Relaxed structures: P-3m1 MgBr2(0001) on R-3m Tl2O(0001)

7 cells of MgBr2(0001) on 9 of Tl2O(0001), with [1-540] along [1-210]; the film is strained by +4.2% and +4.2% in the plane and −2.7% along its normal. The learned potential PET-MAD placed the film on the substrate, for up to three pairs of terminations. DFT then relaxed up to 6 Å on each side of the interface, with the rest of the substrate held and the rest of the film rigid, and the same atoms of each slab alone.

The interface (42 Br, 21 Mg, 36 O and 72 Tl atoms), relaxed in r2SCAN+rVV10:
171
Lattice="10.5375 0 0 -5.2687 9.1257 0 0 0 56" pbc="T T F"
Tl 1.756 1.011 7.539
Tl 5.268 1.011 7.539
Tl 8.781 1.011 7.539
Tl 0 4.053 7.539
Tl 3.512 4.053 7.539
Tl 7.025 4.053 7.539
Tl -1.757 7.095 7.539
Tl 1.756 7.095 7.539
Tl 5.268 7.095 7.539
O 1.75 3.038 9.047
O 5.263 3.038 9.047
O 8.775 3.038 9.047
O -0.006 6.079 9.047
O 3.507 6.079 9.047
O 7.019 6.079 9.047
O -1.762 9.121 9.047
O 1.75 9.121 9.047
O 5.263 9.121 9.047
Tl 0 2.027 10.562
Tl 3.513 2.027 10.562
Tl 7.025 2.027 10.562
Tl -1.756 5.069 10.562
Tl 1.756 5.069 10.562
Tl 5.269 5.069 10.562
Tl -3.513 8.111 10.562
Tl 0 8.111 10.562
Tl 3.512 8.111 10.562
Tl 0 0 13.903
Tl 3.513 0 13.903
Tl 7.025 0 13.903
Tl -1.756 3.042 13.903
Tl 1.756 3.042 13.903
Tl 5.269 3.042 13.903
Tl -3.512 6.084 13.903
Tl 0 6.084 13.903
Tl 3.513 6.084 13.903
O 0 2.028 15.418
O 3.513 2.028 15.418
O 7.025 2.028 15.418
O -1.756 5.07 15.418
O 1.756 5.07 15.418
O 5.269 5.07 15.418
O -3.513 8.112 15.418
O 0 8.112 15.418
O 3.512 8.112 15.418
Tl 1.756 1.014 16.928
Tl 5.269 1.014 16.928
Tl 8.781 1.014 16.928
Tl 0 4.056 16.928
Tl 3.513 4.056 16.928
Tl 7.025 4.056 16.928
Tl -1.756 7.098 16.928
Tl 1.756 7.098 16.928
Tl 5.269 7.098 16.928
Tl 0 0 20.276
Tl 3.513 0 20.276
Tl 7.025 0 20.276
Tl -1.756 3.042 20.276
Tl 1.756 3.042 20.276
Tl 5.269 3.042 20.276
Tl -3.513 6.084 20.276
Tl 0 6.084 20.276
Tl 3.513 6.084 20.276
O 0 2.028 21.785
O 3.513 2.028 21.785
O 7.025 2.028 21.785
O -1.756 5.07 21.785
O 1.756 5.07 21.785
O 5.269 5.07 21.785
O -3.513 8.112 21.785
O 0 8.112 21.785
O 3.512 8.112 21.785
Tl 1.756 1.014 23.3
Tl 5.269 1.014 23.3
Tl 8.781 1.014 23.3
Tl 0 4.056 23.3
Tl 3.513 4.056 23.3
Tl 7.025 4.056 23.3
Tl -1.756 7.098 23.3
Tl 1.756 7.098 23.3
Tl 5.269 7.098 23.3
Tl 0.01 2.042 26.636
Tl 3.513 2.034 26.646
Tl 7.019 2.039 26.64
Tl 1.752 5.074 26.646
Tl 5.267 5.061 26.64
Tl -3.508 8.111 26.637
Tl -0.014 8.121 26.646
Tl 3.507 8.115 26.619
Tl -1.757 5.074 26.658
O 8.797 1.025 28.123
O 1.736 7.12 28.14
O 5.261 7.08 28.128
O 1.765 1.014 28.151
O 5.259 1.024 28.164
O 7.035 4.043 28.169
O 0.014 4.074 28.168
O 3.511 4.058 28.163
O -1.772 7.094 28.171
Tl 7.037 0.024 29.641
Tl 3.494 6.099 29.644
Tl 5.272 9.114 29.628
Tl 3.511 0.001 29.675
Tl -1.735 3.039 29.664
Tl 1.762 3.039 29.674
Tl 5.268 3.049 29.679
Tl -0.001 6.102 29.676
Tl 7.008 6.076 29.667
Br -0.139 0.534 33.377
Br 3.628 1.832 33.355
Br 7.384 3.131 33.357
Br 0.618 4.434 33.353
Br 4.396 5.74 33.368
Br -2.386 7.052 33.355
Br 1.37 8.334 33.367
Mg 8.142 0.961 34.811
Mg 1.371 2.269 34.803
Mg 5.136 3.567 34.801
Mg -1.64 4.873 34.796
Mg 2.123 6.171 34.806
Mg 5.892 7.479 34.811
Mg -0.888 8.782 34.8
Br 2.128 0.093 36.249
Br 5.885 1.394 36.248
Br -0.891 2.705 36.249
Br 2.877 4.002 36.248
Br -0.137 6.605 36.248
Br 6.647 5.306 36.25
Br 3.63 7.91 36.253
Br -0.133 0.525 39.467
Br 3.631 1.829 39.467
Br 7.394 3.133 39.467
Br 0.62 4.437 39.467
Br 4.383 5.74 39.467
Br -2.391 7.044 39.467
Br 1.373 8.348 39.467
Mg 8.147 0.96 40.907
Mg 1.373 2.264 40.907
Mg 5.136 3.568 40.907
Mg -1.637 4.872 40.907
Mg 2.126 6.175 40.907
Mg 5.889 7.479 40.907
Mg -0.885 8.783 40.907
Br 2.124 0.091 42.347
Br 5.888 1.395 42.347
Br -0.886 2.699 42.347
Br 2.877 4.002 42.347
Br 6.641 5.306 42.347
Br -0.134 6.609 42.347
Br 3.63 7.913 42.347
Br -0.138 0.523 45.586
Br 3.625 1.827 45.586
Br 7.389 3.131 45.586
Br 0.615 4.434 45.586
Br 4.378 5.738 45.586
Br -2.396 7.042 45.586
Br 1.367 8.345 45.586
Mg 8.139 0.958 47.025
Mg 1.365 2.261 47.025
Mg 5.128 3.565 47.025
Mg -1.646 4.869 47.025
Mg 2.117 6.172 47.025
Mg 5.881 7.476 47.025
Mg -0.893 8.78 47.025
Br 2.119 0.09 48.474
Br 5.882 1.393 48.474
Br -0.892 2.697 48.474
Br 2.872 4.001 48.474
Br 6.635 5.304 48.474
Br -0.139 6.608 48.474
Br 3.624 7.912 48.474

The strained slab of P-3m1 MgBr2(0001) alone (42 Br and 21 Mg atoms), relaxed in r2SCAN+rVV10:
63
Lattice="10.5375 0 0 -5.2687 9.1257 0 0 0 28.8" pbc="T T F"
Br -0.133 0.524 6.841
Br 3.631 1.827 6.842
Br 7.393 3.131 6.842
Br 0.619 4.434 6.84
Br 4.382 5.738 6.842
Br -2.391 7.042 6.842
Br 1.372 8.346 6.841
Mg 8.145 0.961 8.288
Mg 1.371 2.265 8.288
Mg 5.133 3.569 8.288
Mg -1.64 4.872 8.288
Mg 2.122 6.176 8.289
Mg 5.887 7.48 8.289
Mg -0.886 8.783 8.289
Br 2.126 0.089 9.728
Br 5.889 1.393 9.728
Br -0.885 2.696 9.728
Br 2.878 4 9.729
Br 6.641 5.303 9.728
Br -0.134 6.607 9.729
Br 3.63 7.91 9.729
Br -0.13 0.524 12.952
Br 3.633 1.828 12.952
Br 7.397 3.132 12.952
Br 0.623 4.436 12.952
Br 4.386 5.739 12.952
Br -2.388 7.043 12.952
Br 1.375 8.347 12.952
Mg 8.15 0.959 14.392
Mg 1.376 2.263 14.392
Mg 5.139 3.567 14.392
Mg -1.635 4.87 14.392
Mg 2.128 6.174 14.392
Mg 5.892 7.478 14.392
Mg -0.882 8.781 14.392
Br 2.127 0.09 15.833
Br 5.89 1.394 15.833
Br -0.884 2.697 15.833
Br 2.88 4.001 15.833
Br 6.643 5.305 15.833
Br -0.131 6.608 15.833
Br 3.632 7.912 15.833
Br -0.136 0.522 19.071
Br 3.628 1.826 19.071
Br 7.391 3.13 19.071
Br 0.617 4.433 19.071
Br 4.381 5.737 19.071
Br -2.393 7.041 19.071
Br 1.37 8.344 19.071
Mg 8.141 0.957 20.51
Mg 1.367 2.26 20.51
Mg 5.131 3.564 20.51
Mg -1.643 4.867 20.51
Mg 2.12 6.171 20.51
Mg 5.883 7.475 20.51
Mg -0.891 8.778 20.51
Br 2.122 0.089 21.96
Br 5.885 1.392 21.96
Br -0.889 2.696 21.96
Br 2.874 4 21.96
Br 6.638 5.303 21.96
Br -0.136 6.607 21.96
Br 3.627 7.911 21.96

The interface (42 Br, 21 Mg, 36 O and 72 Tl atoms), relaxed in r2SCAN+rVV10:
171
Lattice="10.5375 0 0 -5.2687 9.1257 0 0 0 56" pbc="T T F"
Tl 1.757 1.016 7.453
Tl 5.27 1.016 7.453
Tl 8.782 1.016 7.453
Tl 0.001 4.058 7.453
Tl 3.514 4.058 7.453
Tl 7.026 4.058 7.453
Tl -1.755 7.1 7.453
Tl 1.757 7.1 7.453
Tl 5.27 7.1 7.453
O 3.508 0.001 8.959
O 7.02 0.001 8.959
O 10.533 0.001 8.959
O 1.752 3.043 8.959
O 5.264 3.043 8.959
O 8.777 3.043 8.959
O -0.005 6.085 8.959
O 3.508 6.085 8.959
O 7.02 6.085 8.959
Tl 0.001 2.033 10.476
Tl 3.514 2.033 10.476
Tl 7.026 2.033 10.476
Tl -1.755 5.074 10.476
Tl 1.757 5.074 10.476
Tl 5.27 5.074 10.476
Tl -3.511 8.116 10.476
Tl 0.001 8.116 10.476
Tl 3.514 8.116 10.476
Tl 1.756 1.014 13.909
Tl 5.269 1.014 13.909
Tl 8.781 1.014 13.909
Tl 0 4.056 13.909
Tl 3.513 4.056 13.909
Tl 7.025 4.056 13.909
Tl -1.756 7.098 13.909
Tl 1.756 7.098 13.909
Tl 5.269 7.098 13.909
O 0 0 15.418
O 3.513 0 15.418
O 7.025 0 15.418
O -1.756 3.042 15.418
O 1.756 3.042 15.418
O 5.269 3.042 15.418
O -3.512 6.084 15.418
O 0 6.084 15.418
O 3.513 6.084 15.418
Tl 0 2.028 16.933
Tl 3.513 2.028 16.933
Tl 7.025 2.028 16.933
Tl -1.756 5.07 16.933
Tl 1.756 5.07 16.933
Tl 5.269 5.07 16.933
Tl -3.513 8.112 16.933
Tl 0 8.112 16.933
Tl 3.512 8.112 16.933
Tl 0 0 20.27
Tl 3.513 0 20.27
Tl 7.025 0 20.27
Tl -1.756 3.042 20.27
Tl 1.756 3.042 20.27
Tl 5.269 3.042 20.27
Tl -3.512 6.084 20.27
Tl 0 6.084 20.27
Tl 3.513 6.084 20.27
O 0 2.028 21.785
O 3.513 2.028 21.785
O 7.025 2.028 21.785
O -1.756 5.07 21.785
O 1.756 5.07 21.785
O 5.269 5.07 21.785
O -3.513 8.112 21.785
O 0 8.112 21.785
O 3.512 8.112 21.785
Tl 1.756 1.014 23.294
Tl 5.269 1.014 23.294
Tl 8.781 1.014 23.294
Tl 0 4.056 23.294
Tl 3.513 4.056 23.294
Tl 7.025 4.056 23.294
Tl -1.756 7.098 23.294
Tl 1.756 7.098 23.294
Tl 5.269 7.098 23.294
Tl 10.525 0.003 26.719
Tl -1.754 3.042 26.719
Tl 1.751 3.047 26.709
Tl 5.282 3.05 26.705
Tl -3.512 6.082 26.717
Tl 0.001 6.069 26.714
Tl 3.516 6.082 26.73
Tl -1.76 9.121 26.69
Tl 1.763 9.118 26.711
O -0.011 2.033 28.233
O 3.525 2.034 28.188
O 7.032 2.021 28.219
O -1.757 5.067 28.236
O 1.768 5.054 28.238
O 5.287 5.082 28.237
O -3.532 8.128 28.212
O -0.007 8.088 28.199
O 3.499 8.101 28.243
Tl 1.769 1.033 29.713
Tl 5.27 0.997 29.698
Tl 8.78 1.009 29.748
Tl 3.538 4.047 29.732
Tl 7.035 4.045 29.745
Tl -1.772 7.106 29.719
Tl 1.742 7.085 29.741
Tl 5.271 7.107 29.749
Tl 0.003 4.058 29.751
Br -1.546 2.81 33.438
Br 2.208 4.107 33.442
Br 5.981 5.413 33.438
Br -0.778 6.716 33.45
Br 2.975 8.028 33.436
Br 1.466 0.186 33.451
Br 5.226 1.512 33.46
Mg 9.743 0.633 34.88
Mg 2.968 1.938 34.894
Mg 6.735 3.246 34.885
Mg -0.038 4.543 34.884
Mg 3.723 5.85 34.879
Mg -3.05 7.149 34.888
Mg 0.717 8.457 34.891
Br 7.491 1.07 36.33
Br 0.71 2.368 36.33
Br 4.473 3.682 36.331
Br -2.297 4.979 36.329
Br 1.472 6.284 36.331
Br 5.227 7.583 36.329
Br -1.544 8.888 36.334
Br 1.468 0.196 39.55
Br 5.231 1.499 39.55
Br -1.543 2.803 39.55
Br 2.22 4.107 39.55
Br 5.984 5.41 39.55
Br -0.79 6.714 39.55
Br 2.973 8.018 39.55
Mg 9.748 0.63 40.99
Mg 2.974 1.934 40.99
Mg 6.737 3.238 40.99
Mg -0.037 4.542 40.99
Mg 3.726 5.845 40.99
Mg -3.048 7.149 40.99
Mg 0.716 8.453 40.99
Br 7.488 1.065 42.431
Br 0.714 2.369 42.431
Br 4.478 3.672 42.431
Br -2.297 4.976 42.431
Br 1.467 6.28 42.431
Br 5.23 7.583 42.431
Br -1.544 8.887 42.431
Br 1.462 0.193 45.669
Br 5.226 1.497 45.669
Br -1.548 2.801 45.669
Br 2.215 4.104 45.669
Br 5.978 5.408 45.669
Br -0.796 6.712 45.669
Br 2.968 8.015 45.669
Mg 9.739 0.628 47.109
Mg 2.965 1.931 47.109
Mg 6.728 3.235 47.109
Mg -0.046 4.539 47.109
Mg 3.718 5.842 47.109
Mg -3.056 7.146 47.109
Mg 0.707 8.45 47.109
Br 7.483 1.063 48.558
Br 0.709 2.367 48.558
Br 4.472 3.671 48.558
Br -2.302 4.974 48.558
Br 1.461 6.278 48.558
Br 5.225 7.582 48.558
Br -1.549 8.886 48.558
